Relaxed structures from a DFT study of AlMe2Cl adsorbed on bare hexagonal La2O3(0001)

They can include metastable forms and reference structures, such as a clean host or a free molecule. Learned potentials proposed many of the starting structures, and made any amorphous part.

A slab (AlC2ClH6La36O54), relaxed in r2SCAN+rVV10 with the first 45 atoms held:
100
Lattice="11.7859 0 0 -5.893 10.2069 0 0 0 31" pbc="T T F"
O 1.963 1.134 5
O 5.891 1.134 5
O 9.82 1.134 5
O -0.001 4.536 5
O 3.927 4.536 5
O 7.856 4.536 5
O -1.966 7.938 5
O 1.963 7.938 5
O 5.891 7.938 5
La -0.001 2.267 5.603
La 3.928 2.267 5.603
La 7.856 2.267 5.603
La -1.965 5.67 5.603
La 1.963 5.67 5.603
La 5.892 5.67 5.603
La -3.93 9.072 5.603
La -0.001 9.072 5.603
La 3.928 9.072 5.603
O 3.926 0 7.106
O 7.855 0 7.106
O 11.784 0 7.106
O 1.962 3.402 7.106
O 5.891 3.402 7.106
O 9.819 3.402 7.106
O -0.002 6.805 7.106
O 3.926 6.805 7.106
O 7.855 6.805 7.106
La 1.96 1.131 8.585
La 5.888 1.131 8.585
La 9.817 1.131 8.585
La -0.005 4.533 8.585
La 3.924 4.533 8.585
La 7.853 4.533 8.585
La -1.969 7.936 8.585
La 1.96 7.936 8.585
La 5.888 7.936 8.585
O -0.004 2.265 9.241
O 3.924 2.265 9.241
O 7.853 2.265 9.241
O -1.968 5.668 9.241
O 1.96 5.668 9.241
O 5.889 5.668 9.241
O -3.933 9.07 9.241
O -0.004 9.07 9.241
O 3.924 9.07 9.241
O 1.969 1.124 11.014
O 5.888 1.13 11.039
O 9.808 1.124 11.014
O -0.004 4.545 11.029
O 3.905 4.526 11.033
O 7.872 4.526 11.033
O -1.969 7.936 11.038
O 1.96 7.936 11.038
O 5.888 7.954 11.01
La -0.005 2.261 11.697
La 3.915 2.265 11.678
La 7.862 2.264 11.678
La -1.963 5.667 11.691
La 1.954 5.667 11.691
La 5.889 5.676 11.677
La -3.943 9.072 11.678
La -0.004 9.066 11.675
La 3.934 9.072 11.679
O -0.005 6.817 13.148
O 3.984 6.8 13.126
O 7.793 6.8 13.125
O 3.909 0.01 13.176
O 7.869 0.01 13.176
O -0.005 0.052 13.172
O -1.914 3.328 13.188
O 1.905 3.327 13.188
O 5.888 3.439 13.15
La 5.888 1.129 14.645
La 3.95 4.538 14.647
La 7.827 4.538 14.647
La -1.962 7.949 14.634
La 1.953 7.949 14.634
La 5.888 7.919 14.65
La 2.03 1.099 14.677
La 9.746 1.098 14.679
La -0.005 4.591 14.709
O -1.996 5.691 15.139
O 1.987 5.691 15.139
O 3.955 2.274 15.228
O 7.822 2.275 15.227
O -3.926 9.046 15.216
O 3.916 9.046 15.217
O -0.004 9.075 15.243
O 5.888 5.667 15.286
O -0.004 2.232 15.449
Al -0.005 2.126 17.233
H 1.789 0.219 17.518
H 9.985 0.22 17.521
H 2.603 1.795 17.482
H 9.171 1.796 17.479
Cl -0.006 4.29 17.745
C 1.689 1.276 17.799
C 10.085 1.278 17.799
H 1.723 1.286 18.894
H 10.05 1.292 18.893

A slab (AlC2ClH6La36O54), relaxed in r2SCAN+rVV10 with the first 45 atoms held:
100
Lattice="11.7859 0 0 -5.893 10.2069 0 0 0 31" pbc="T T F"
O 1.963 1.134 5
O 5.891 1.134 5
O 9.82 1.134 5
O -0.001 4.536 5
O 3.927 4.536 5
O 7.856 4.536 5
O -1.966 7.938 5
O 1.963 7.938 5
O 5.891 7.938 5
La -0.001 2.267 5.603
La 3.928 2.267 5.603
La 7.856 2.267 5.603
La -1.965 5.67 5.603
La 1.963 5.67 5.603
La 5.892 5.67 5.603
La -3.93 9.072 5.603
La -0.001 9.072 5.603
La 3.928 9.072 5.603
O 3.926 0 7.106
O 7.855 0 7.106
O 11.784 0 7.106
O 1.962 3.402 7.106
O 5.891 3.402 7.106
O 9.819 3.402 7.106
O -0.002 6.805 7.106
O 3.926 6.805 7.106
O 7.855 6.805 7.106
La 1.96 1.131 8.585
La 5.888 1.131 8.585
La 9.817 1.131 8.585
La -0.005 4.533 8.585
La 3.924 4.533 8.585
La 7.853 4.533 8.585
La -1.969 7.936 8.585
La 1.96 7.936 8.585
La 5.888 7.936 8.585
O -0.004 2.265 9.241
O 3.924 2.265 9.241
O 7.853 2.265 9.241
O -1.968 5.668 9.241
O 1.96 5.668 9.241
O 5.889 5.668 9.241
O -3.933 9.07 9.241
O -0.004 9.07 9.241
O 3.924 9.07 9.241
O 1.96 1.131 11.038
O 5.887 1.132 11.039
O 9.82 1.152 11.033
O 0.006 4.528 11.029
O 3.924 4.534 11.038
O 7.842 4.529 11.013
O -1.971 7.948 11.014
O 1.944 7.923 11.034
O 5.904 7.927 11.011
La -0.002 2.27 11.692
La 3.921 2.267 11.675
La 7.857 2.273 11.678
La -1.973 5.67 11.697
La 1.957 5.663 11.691
La 5.895 5.675 11.678
La -3.937 9.061 11.679
La -0.01 9.063 11.678
La 3.931 9.067 11.678
O 1.973 3.391 13.15
O 3.953 6.855 13.127
O 5.856 10.154 13.126
O 5.908 3.406 13.178
O -2.004 3.484 13.19
O -3.886 6.773 13.173
O -0.096 6.789 13.19
O -1.964 10.185 13.177
O 1.993 10.186 13.151
La 1.975 1.131 14.636
La 5.887 1.133 14.647
La 9.808 1.108 14.649
La 3.933 4.521 14.636
La 1.977 7.956 14.648
La 0.045 4.505 14.712
La 7.789 4.489 14.68
La 5.873 7.944 14.651
La -1.961 8.014 14.679
O 0.002 2.23 15.141
O 1.994 5.681 15.14
O 7.846 2.234 15.231
O 3.928 2.264 15.245
O 5.864 5.673 15.219
O -3.95 9.088 15.216
O 0.019 9.092 15.23
O 3.923 9.071 15.287
O -1.998 5.685 15.453
Al -2.09 5.739 17.237
H 8.099 3.649 17.49
H 7.149 5.147 17.528
H -2.842 8.245 17.514
H -1.07 8.163 17.496
Cl -0.215 4.656 17.748
C 8.112 4.7 17.806
C -1.979 7.631 17.804
H 8.109 4.667 18.901
H -1.966 7.654 18.899

A slab (AlC2ClH6La36O54), relaxed in r2SCAN+rVV10 with the first 45 atoms held:
100
Lattice="11.7859 0 0 -5.893 10.2069 0 0 0 31" pbc="T T F"
O 1.963 1.134 5
O 5.891 1.134 5
O 9.82 1.134 5
O -0.001 4.536 5
O 3.927 4.536 5
O 7.856 4.536 5
O -1.966 7.938 5
O 1.963 7.938 5
O 5.891 7.938 5
La -0.001 2.267 5.603
La 3.928 2.267 5.603
La 7.856 2.267 5.603
La -1.965 5.67 5.603
La 1.963 5.67 5.603
La 5.892 5.67 5.603
La -3.93 9.072 5.603
La -0.001 9.072 5.603
La 3.928 9.072 5.603
O 3.926 0 7.106
O 7.855 0 7.106
O 11.784 0 7.106
O 1.962 3.402 7.106
O 5.891 3.402 7.106
O 9.819 3.402 7.106
O -0.002 6.805 7.106
O 3.926 6.805 7.106
O 7.855 6.805 7.106
La 1.96 1.131 8.585
La 5.888 1.131 8.585
La 9.817 1.131 8.585
La -0.005 4.533 8.585
La 3.924 4.533 8.585
La 7.853 4.533 8.585
La -1.969 7.936 8.585
La 1.96 7.936 8.585
La 5.888 7.936 8.585
O -0.004 2.265 9.241
O 3.924 2.265 9.241
O 7.853 2.265 9.241
O -1.968 5.668 9.241
O 1.96 5.668 9.241
O 5.889 5.668 9.241
O -3.933 9.07 9.241
O -0.004 9.07 9.241
O 3.924 9.07 9.241
O 1.971 1.126 11.029
O 5.888 1.131 11.038
O 9.806 1.126 11.014
O -0.007 4.545 11.014
O 3.909 4.519 11.034
O 7.869 4.525 11.01
O -1.969 7.935 11.037
O 1.959 7.937 11.039
O 5.891 7.956 11.034
La -0.008 2.267 11.697
La 3.921 2.26 11.692
La 7.859 2.272 11.678
La -1.972 5.659 11.679
La 1.955 5.66 11.678
La 5.896 5.664 11.677
La -3.93 9.075 11.692
La -0.008 9.072 11.675
La 3.928 9.078 11.679
O 5.921 3.452 13.126
O 7.821 6.752 13.125
O -1.956 10.193 13.147
O 7.87 0.007 13.177
O -0.037 0.081 13.189
O -1.922 3.369 13.174
O 1.867 3.389 13.19
O 0.001 6.782 13.177
O 3.957 6.779 13.151
La 5.899 1.118 14.635
La 3.941 4.555 14.647
La -1.954 7.935 14.636
La 1.957 7.936 14.646
La 5.881 7.911 14.648
La 2.01 1.102 14.711
La 9.754 1.087 14.679
La 7.838 4.54 14.651
La 0.004 4.609 14.679
O 3.958 2.277 15.134
O -3.926 9.034 15.141
O 7.829 2.27 15.221
O -1.985 5.685 15.215
O 1.984 5.689 15.232
O 3.917 9.038 15.225
O 0 9.067 15.244
O 5.888 5.668 15.287
O -0.033 2.281 15.453
Al -0.124 2.332 17.237
H 10.079 0.232 17.486
H 9.117 1.722 17.528
H -0.885 4.836 17.525
H 0.887 4.758 17.488
Cl 1.755 1.254 17.744
C 10.084 1.282 17.805
C -0.018 4.224 17.806
H 10.081 1.246 18.9
H 0.008 4.247 18.9

The free adsorbate (AlC2ClH6), relaxed in r2SCAN+rVV10:
10
AlC2ClH6
Al 0 0.577 -0.033
C -1.734 -0.286 0.002
H -2.385 0.101 -0.786
H -2.245 -0.077 0.947
H -1.676 -1.37 -0.108
C 1.733 -0.286 0.004
H 1.674 -1.371 -0.094
H 2.249 -0.067 0.945
H 2.381 0.092 -0.791
Cl 0.004 2.687 -0.085
